Relaxed structures from a DFT study of an adlayer of atomic F on Si-terminated TiSi(210) (axes b < c < a)

They can include metastable forms and reference structures, such as a clean host or a free molecule. Learned potentials proposed many of the starting structures, and made any amorphous part.

A slab (F16Si32Ti32), relaxed in rev-vdW-DF2 with the first 36 atoms held:
80
Lattice="10.9641 0 0 -4.5495 8.8918 0 0 0 25" pbc="T T F"
Si -0.157 1.901 6
Si 4.657 3.206 6
Si -2.432 6.347 6
Si 2.382 7.652 6
Ti 2.087 3.151 6.142
Ti 6.984 4.295 6.142
Ti -0.188 7.597 6.142
Ti 4.709 8.741 6.142
Ti 1.447 0.019 6.636
Ti 6.344 1.162 6.636
Ti -0.828 4.465 6.636
Ti 4.069 5.608 6.636
Si 3.774 1.107 6.778
Si 8.588 2.413 6.778
Si 1.499 5.553 6.778
Si 6.313 6.859 6.778
Si 8.401 0.67 8.426
Si 2.251 1.975 8.426
Si 6.126 5.116 8.426
Si -0.024 6.421 8.426
Ti -0.319 1.92 8.568
Ti 4.578 3.064 8.568
Ti -2.594 6.366 8.568
Ti 2.303 7.51 8.568
Ti 7.73 3.234 9.062
Ti 1.663 4.377 9.062
Ti 5.455 7.68 9.062
Ti -0.612 8.823 9.062
Si 6.182 1.181 9.204
Si -0.907 4.322 9.204
Si 3.907 5.627 9.204
Si -3.182 8.768 9.204
Si -0.155 0.744 10.852
Si 3.72 3.885 10.852
Si -2.43 5.19 10.852
Si 1.445 8.331 10.852
Ti 2.148 1.862 10.95
Ti 8.244 0.659 11.01
Ti 5.972 5.131 11.031
Ti -0.117 6.304 11.027
Ti 5.342 2.013 11.433
Ti 3.05 6.447 11.451
Si 3.774 0.04 11.602
Si 7.654 3.082 11.63
Si 1.515 4.425 11.636
Si 5.349 7.531 11.625
Ti -3.04 7.601 11.609
Ti -0.754 3.164 11.686
Si 1.366 2.607 13.224
Si -0.963 7.281 13.218
Ti 10.624 0.526 13.35
Si 6.055 3.64 13.315
Ti 1.225 8.484 13.347
Ti 3.529 3.979 13.354
Si 3.737 8.12 13.401
Ti -2.521 5.075 13.464
Ti 8.036 1.791 13.752
Ti 5.814 6.292 13.778
Ti 0.685 5.279 13.859
Ti 3.075 0.948 13.982
Si -0.689 3.079 14.316
Si -2.993 7.899 14.366
F -1.022 5.721 14.862
F 5.03 0.965 15.034
F 8.712 3.54 15.006
F 2.557 5.238 14.977
F 7.159 5.485 15.014
F 6.279 8.045 15.033
F 9.931 1.542 15.136
F 1.376 7.208 15.088
F 4.067 3.158 15.221
Si 3.168 6.86 15.331
Si 5.709 2.525 15.412
F 7.181 1.598 15.625
F 0.176 3.692 15.604
F 4.671 6.054 15.55
F 2.55 1.164 15.715
F -2.509 7.489 15.848
F 3.014 7.225 16.871
F 5.693 2.913 16.952

A slab (F16Si32Ti32), relaxed in rev-vdW-DF2 with the first 36 atoms held:
80
Lattice="10.9641 0 0 -4.5495 8.8918 0 0 0 25" pbc="T T F"
Si -0.157 1.901 6
Si 4.657 3.206 6
Si -2.432 6.347 6
Si 2.382 7.652 6
Ti 2.087 3.151 6.142
Ti 6.984 4.295 6.142
Ti -0.188 7.597 6.142
Ti 4.709 8.741 6.142
Ti 1.447 0.019 6.636
Ti 6.344 1.162 6.636
Ti -0.828 4.465 6.636
Ti 4.069 5.608 6.636
Si 3.774 1.107 6.778
Si 8.588 2.413 6.778
Si 1.499 5.553 6.778
Si 6.313 6.859 6.778
Si 8.401 0.67 8.426
Si 2.251 1.975 8.426
Si 6.126 5.116 8.426
Si -0.024 6.421 8.426
Ti -0.319 1.92 8.568
Ti 4.578 3.064 8.568
Ti -2.594 6.366 8.568
Ti 2.303 7.51 8.568
Ti 7.73 3.234 9.062
Ti 1.663 4.377 9.062
Ti 5.455 7.68 9.062
Ti -0.612 8.823 9.062
Si 6.182 1.181 9.204
Si -0.907 4.322 9.204
Si 3.907 5.627 9.204
Si -3.182 8.768 9.204
Si -0.155 0.744 10.852
Si 3.72 3.885 10.852
Si -2.43 5.19 10.852
Si 1.445 8.331 10.852
Ti 5.983 5.096 11.015
Ti -0.103 6.306 11.023
Ti 8.256 0.632 11.056
Ti 2.141 1.87 11.065
Ti 5.339 2.029 11.475
Ti -0.739 3.162 11.458
Ti 3.043 6.455 11.468
Ti -3.001 7.596 11.501
Si 3.799 0.019 11.598
Si 7.666 3.062 11.627
Si 5.378 7.5 11.648
Si 1.513 4.404 11.684
Si -1.155 7.256 13.209
Ti -0.21 0.438 13.347
Ti 3.513 3.708 13.346
Si 0.952 2.736 13.417
Si 6.155 3.756 13.379
Ti -2.438 4.866 13.366
Ti 1.19 8.27 13.35
Si 3.836 8.06 13.511
Ti 8.091 1.858 13.813
Ti 6.074 6.343 13.796
Ti 2.985 0.872 13.881
Ti 0.862 5.456 13.892
F -1.131 5.877 14.611
F 9.675 1.353 14.94
F 3.373 2.53 14.938
F 2.84 5.148 14.903
F 4.97 0.582 15.04
F 1.404 7.059 15.066
F -1.831 3.614 15.172
F 7.505 6.623 15.431
Si 3.449 6.699 15.44
Si -3.671 8.325 15.407
Si -0.2 3.079 15.472
F 5.004 6.021 15.608
Si 6.356 1.469 15.669
F -2.102 8.787 15.815
F 0.454 4.559 15.912
F 5.614 2.655 16.457
F 6.595 8.501 16.838
F 6.746 0.453 16.854
F -0.25 2.452 16.931
F 3.079 6.704 16.982

A slab (F18Si32Ti32), relaxed in rev-vdW-DF2 with the first 36 atoms held:
82
Lattice="10.9641 0 0 -4.5495 8.8918 0 0 0 25" pbc="T T F"
Si -0.157 1.901 6
Si 4.657 3.206 6
Si -2.432 6.347 6
Si 2.382 7.652 6
Ti 2.087 3.151 6.142
Ti 6.984 4.295 6.142
Ti -0.188 7.597 6.142
Ti 4.709 8.741 6.142
Ti 1.447 0.019 6.636
Ti 6.344 1.162 6.636
Ti -0.828 4.465 6.636
Ti 4.069 5.608 6.636
Si 3.774 1.107 6.778
Si 8.588 2.413 6.778
Si 1.499 5.553 6.778
Si 6.313 6.859 6.778
Si 8.401 0.67 8.426
Si 2.251 1.975 8.426
Si 6.126 5.116 8.426
Si -0.024 6.421 8.426
Ti -0.319 1.92 8.568
Ti 4.578 3.064 8.568
Ti -2.594 6.366 8.568
Ti 2.303 7.51 8.568
Ti 7.73 3.234 9.062
Ti 1.663 4.377 9.062
Ti 5.455 7.68 9.062
Ti -0.612 8.823 9.062
Si 6.182 1.181 9.204
Si -0.907 4.322 9.204
Si 3.907 5.627 9.204
Si -3.182 8.768 9.204
Si -0.155 0.744 10.852
Si 3.72 3.885 10.852
Si -2.43 5.19 10.852
Si 1.445 8.331 10.852
Ti 2.151 1.879 10.93
Ti 5.976 5.145 11.009
Ti -0.137 6.317 11.028
Ti 8.21 0.657 11.095
Ti 3.008 6.429 11.371
Ti 5.343 2.016 11.48
Ti -3.055 7.585 11.463
Si 3.762 0.052 11.64
Si 7.663 3.086 11.59
Si 1.491 4.435 11.622
Si 5.357 7.548 11.644
Ti -0.733 3.149 11.785
Si 1.518 2.667 13.236
Si 6.061 3.797 13.229
Si -1.191 7.216 13.187
Si 3.627 7.871 13.287
Ti 3.562 4.208 13.431
Ti 8.399 4.966 13.407
Ti 1.167 8.355 13.364
Ti -0.294 0.582 13.589
Ti 7.714 1.811 13.748
Ti 0.717 5.42 13.815
Ti 5.909 6.378 13.804
Si -0.563 3.162 14.435
Si -2.384 8.827 14.439
F -1.225 5.974 14.647
F 8.902 0.738 14.847
Ti 5.051 2.233 14.797
F 6.286 0.701 14.945
F 3.585 0.866 14.909
F 7.324 5.66 14.941
F 0.957 7.159 14.947
F 6.175 7.999 14.937
F 2.609 5.489 14.99
F 8.829 3.44 15.094
F 3.656 3.397 15.304
F -0.124 1.89 15.442
Si 3.459 6.922 15.411
F 0.206 4.254 15.525
F 4.808 6.093 15.83
F -2.506 8.241 15.932
F 2.9 7.428 16.793
Si 6.351 2.944 16.946
F 7.714 2.165 17.284
F 6.566 4.447 17.438
F 5.242 2.296 17.927

A slab (F18Si32Ti32), relaxed in rev-vdW-DF2 with the first 36 atoms held:
82
Lattice="10.9641 0 0 -4.5495 8.8918 0 0 0 25" pbc="T T F"
Si -0.157 1.901 6
Si 4.657 3.206 6
Si -2.432 6.347 6
Si 2.382 7.652 6
Ti 2.087 3.151 6.142
Ti 6.984 4.295 6.142
Ti -0.188 7.597 6.142
Ti 4.709 8.741 6.142
Ti 1.447 0.019 6.636
Ti 6.344 1.162 6.636
Ti -0.828 4.465 6.636
Ti 4.069 5.608 6.636
Si 3.774 1.107 6.778
Si 8.588 2.413 6.778
Si 1.499 5.553 6.778
Si 6.313 6.859 6.778
Si 8.401 0.67 8.426
Si 2.251 1.975 8.426
Si 6.126 5.116 8.426
Si -0.024 6.421 8.426
Ti -0.319 1.92 8.568
Ti 4.578 3.064 8.568
Ti -2.594 6.366 8.568
Ti 2.303 7.51 8.568
Ti 7.73 3.234 9.062
Ti 1.663 4.377 9.062
Ti 5.455 7.68 9.062
Ti -0.612 8.823 9.062
Si 6.182 1.181 9.204
Si -0.907 4.322 9.204
Si 3.907 5.627 9.204
Si -3.182 8.768 9.204
Si -0.155 0.744 10.852
Si 3.72 3.885 10.852
Si -2.43 5.19 10.852
Si 1.445 8.331 10.852
Ti 2.188 1.854 10.942
Ti 8.223 0.666 11.016
Ti 5.967 5.142 11.027
Ti -0.114 6.294 11.028
Ti 5.311 2.007 11.38
Ti 3.045 6.431 11.453
Si 7.613 3.1 11.622
Si 5.329 7.553 11.633
Si -0.786 8.85 11.577
Ti -0.794 3.133 11.745
Si 1.479 4.409 11.651
Ti -3.048 7.595 11.937
Si 1.375 2.581 13.208
Si 5.96 3.651 13.241
Ti 3.504 3.981 13.299
Si -0.882 7.176 13.335
Si 3.704 8.144 13.344
Ti 10.515 0.522 13.396
Ti 1.221 8.476 13.365
Ti 8.209 4.984 13.454
Ti 3.211 0.931 13.792
Ti 5.706 6.29 13.799
Ti 7.761 1.8 13.895
Ti 0.944 5.186 14.066
Si -0.727 3.02 14.364
F 4.977 0.992 14.581
F -1.044 5.719 14.568
Si -2.976 7.927 14.619
F 2.831 4.997 14.798
F 6.936 5.417 15.038
F 8.745 3.531 15.081
F 6.321 8.009 15.148
F -0.695 1.571 15.28
F 2.072 0.513 15.451
F 7.375 1.464 15.625
F 0.183 3.814 15.566
Si 1.835 7.665 15.784
F -2.479 7.105 15.91
F 1.064 6.184 16.027
F 3.623 2.721 16.155
F 3.307 7.34 16.365
F 1.113 8.513 16.933
F 4.939 4.75 16.98
Si 3.961 3.604 17.433
F 2.625 4.211 17.988
F 4.644 2.7 18.514

A slab (F18Si32Ti32), relaxed in rev-vdW-DF2 with the first 36 atoms held:
82
Lattice="10.9641 0 0 -4.5495 8.8918 0 0 0 25" pbc="T T F"
Si -0.157 1.901 6
Si 4.657 3.206 6
Si -2.432 6.347 6
Si 2.382 7.652 6
Ti 2.087 3.151 6.142
Ti 6.984 4.295 6.142
Ti -0.188 7.597 6.142
Ti 4.709 8.741 6.142
Ti 1.447 0.019 6.636
Ti 6.344 1.162 6.636
Ti -0.828 4.465 6.636
Ti 4.069 5.608 6.636
Si 3.774 1.107 6.778
Si 8.588 2.413 6.778
Si 1.499 5.553 6.778
Si 6.313 6.859 6.778
Si 8.401 0.67 8.426
Si 2.251 1.975 8.426
Si 6.126 5.116 8.426
Si -0.024 6.421 8.426
Ti -0.319 1.92 8.568
Ti 4.578 3.064 8.568
Ti -2.594 6.366 8.568
Ti 2.303 7.51 8.568
Ti 7.73 3.234 9.062
Ti 1.663 4.377 9.062
Ti 5.455 7.68 9.062
Ti -0.612 8.823 9.062
Si 6.182 1.181 9.204
Si -0.907 4.322 9.204
Si 3.907 5.627 9.204
Si -3.182 8.768 9.204
Si -0.155 0.744 10.852
Si 3.72 3.885 10.852
Si -2.43 5.19 10.852
Si 1.445 8.331 10.852
Ti 2.213 1.825 10.913
Ti 5.981 5.162 10.942
Ti 8.232 0.642 11.047
Ti -0.087 6.277 11.02
Ti 3.01 6.41 11.388
Si 7.605 3.053 11.53
Ti 5.258 1.919 11.639
Si 1.507 4.377 11.566
Si 5.311 7.52 11.629
Si -0.851 8.802 11.599
Ti -0.835 3.153 11.657
Ti -3.126 7.597 12.023
Si 1.199 2.556 12.998
Si 6.039 3.837 13.036
Si -1.102 6.974 13.195
Si 3.614 7.987 13.294
Ti 1.158 8.335 13.3
Ti 8.281 4.887 13.429
Ti 10.36 0.58 13.541
Ti 3.522 3.809 13.464
Ti 7.824 1.847 13.746
Ti 0.799 5.188 13.773
Ti 5.679 6.26 13.797
Ti 3.022 1.023 13.868
Si -0.627 3.147 14.382
F -0.564 8.102 14.509
Si 5.376 2.034 14.553
F -1.111 5.834 14.609
Si -3.17 7.878 14.679
F 2.623 2.688 14.912
F 1.376 6.968 14.947
F 8.836 0.69 14.967
F 2.678 5.148 14.977
F 7 5.311 14.957
F 8.805 3.43 15.118
F 6.188 8.045 15.221
F -0.186 1.836 15.323
F 4.838 3.492 15.275
Si 3.175 6.798 15.316
F 1.893 0.409 15.47
F 0.229 4.138 15.517
F 4.447 1.151 15.627
F 6.738 1.954 15.567
F 4.681 6.128 15.68
F -2.648 7.039 15.947
F 2.867 7.262 16.805

A slab (F18Si32Ti32), relaxed in rev-vdW-DF2 with the first 36 atoms held:
82
Lattice="10.9641 0 0 -4.5495 8.8918 0 0 0 25" pbc="T T F"
Si -0.157 1.901 6
Si 4.657 3.206 6
Si -2.432 6.347 6
Si 2.382 7.652 6
Ti 2.087 3.151 6.142
Ti 6.984 4.295 6.142
Ti -0.188 7.597 6.142
Ti 4.709 8.741 6.142
Ti 1.447 0.019 6.636
Ti 6.344 1.162 6.636
Ti -0.828 4.465 6.636
Ti 4.069 5.608 6.636
Si 3.774 1.107 6.778
Si 8.588 2.413 6.778
Si 1.499 5.553 6.778
Si 6.313 6.859 6.778
Si 8.401 0.67 8.426
Si 2.251 1.975 8.426
Si 6.126 5.116 8.426
Si -0.024 6.421 8.426
Ti -0.319 1.92 8.568
Ti 4.578 3.064 8.568
Ti -2.594 6.366 8.568
Ti 2.303 7.51 8.568
Ti 7.73 3.234 9.062
Ti 1.663 4.377 9.062
Ti 5.455 7.68 9.062
Ti -0.612 8.823 9.062
Si 6.182 1.181 9.204
Si -0.907 4.322 9.204
Si 3.907 5.627 9.204
Si -3.182 8.768 9.204
Si -0.155 0.744 10.852
Si 3.72 3.885 10.852
Si -2.43 5.19 10.852
Si 1.445 8.331 10.852
Ti 2.162 1.868 10.924
Ti 5.987 5.119 11.028
Ti -0.154 6.32 11.035
Ti 8.231 0.658 11.096
Ti 3.033 6.445 11.376
Ti -3.022 7.584 11.38
Ti 5.364 2.029 11.495
Si 7.659 3.078 11.649
Si 1.493 4.451 11.563
Si 5.403 7.534 11.616
Si 3.759 0.095 11.742
Ti -0.758 3.143 11.724
Si 1.504 2.723 13.13
Si -1.301 7.318 13.231
Si 3.723 7.953 13.267
Ti 10.58 0.657 13.442
Si 6.066 3.719 13.356
Ti 3.609 4.357 13.413
Ti 1.243 8.221 13.37
Ti -2.488 4.944 13.457
Ti 0.561 5.362 13.689
Ti 5.95 6.311 13.759
Ti 7.932 1.825 13.876
Si -0.459 3.151 14.429
Ti 4.632 1.944 14.509
F -1.173 5.785 14.791
F 1.231 6.805 14.849
F 9.157 0.611 14.941
F 7.386 5.786 14.955
F -3.743 8.441 14.961
F 5.443 0.295 15.073
F 3.366 3.231 15.077
F 8.965 3.418 15.157
Si -2.114 8.191 15.218
F 3.24 5.545 15.346
F 2.914 0.854 15.444
F 0.035 1.888 15.396
Si 3.651 7.135 15.426
F 0.409 4.21 15.48
F 5.239 6.865 15.814
F 7.393 1.806 16.159
Si 5.99 2.609 16.552
F -2.05 7.593 16.676
F 3.027 7.709 16.758
F 6.465 4.071 16.997
F 5.539 1.893 17.913

A slab (F20Si32Ti32), relaxed in rev-vdW-DF2 with the first 36 atoms held:
84
Lattice="10.9641 0 0 -4.5495 8.8918 0 0 0 25" pbc="T T F"
Si -0.157 1.901 6
Si 4.657 3.206 6
Si -2.432 6.347 6
Si 2.382 7.652 6
Ti 2.087 3.151 6.142
Ti 6.984 4.295 6.142
Ti -0.188 7.597 6.142
Ti 4.709 8.741 6.142
Ti 1.447 0.019 6.636
Ti 6.344 1.162 6.636
Ti -0.828 4.465 6.636
Ti 4.069 5.608 6.636
Si 3.774 1.107 6.778
Si 8.588 2.413 6.778
Si 1.499 5.553 6.778
Si 6.313 6.859 6.778
Si 8.401 0.67 8.426
Si 2.251 1.975 8.426
Si 6.126 5.116 8.426
Si -0.024 6.421 8.426
Ti -0.319 1.92 8.568
Ti 4.578 3.064 8.568
Ti -2.594 6.366 8.568
Ti 2.303 7.51 8.568
Ti 7.73 3.234 9.062
Ti 1.663 4.377 9.062
Ti 5.455 7.68 9.062
Ti -0.612 8.823 9.062
Si 6.182 1.181 9.204
Si -0.907 4.322 9.204
Si 3.907 5.627 9.204
Si -3.182 8.768 9.204
Si -0.155 0.744 10.852
Si 3.72 3.885 10.852
Si -2.43 5.19 10.852
Si 1.445 8.331 10.852
Ti 8.237 0.695 10.946
Ti 5.971 5.131 10.906
Ti -0.094 6.265 10.942
Ti 2.179 1.824 11.042
Ti 3.03 6.44 11.398
Ti 5.341 1.989 11.537
Si -0.763 8.854 11.587
Si 7.659 3.074 11.736
Si 1.494 4.421 11.679
Si 5.375 7.488 11.678
Ti -3.039 7.585 11.695
Ti -0.743 3.154 11.784
Si -0.913 7.121 13.094
Si 3.792 8.419 13.128
Si 1.302 2.593 13.206
Si 6.076 4.144 13.15
Ti 10.691 0.52 13.364
Ti 3.571 4.118 13.416
Ti -2.456 5.041 13.411
Ti 1.226 8.469 13.516
Ti 3.017 0.582 13.935
Si 2.869 6.527 13.95
Si 5.15 2.23 14.13
Ti 0.608 5.242 14.172
Si -3.448 7.362 14.232
Si -1.258 2.882 14.275
F 1.887 3.555 14.579
F 1.249 1.323 14.745
F 8.284 3.499 14.9
F 9.537 1.368 14.979
F -1.155 5.683 14.964
F 7.319 5.912 15.03
F 6.146 8.021 14.961
F 4.551 0.046 15.102
F 7.06 0.354 15.331
F -2.387 8.043 15.346
F -0.303 3.436 15.489
F 3.89 4.365 15.574
F 5.56 2.344 15.694
F 1.277 5.417 16.038
Ti 3.191 5.732 16.712
F 4.811 6.397 16.891
F 2.416 7.406 17.09
Ti 7.307 0.62 17.198
F 7.76 2.32 17.19
F 8.794 0.077 17.964
F 2.885 4.774 18.147
F 5.92 0.642 18.268
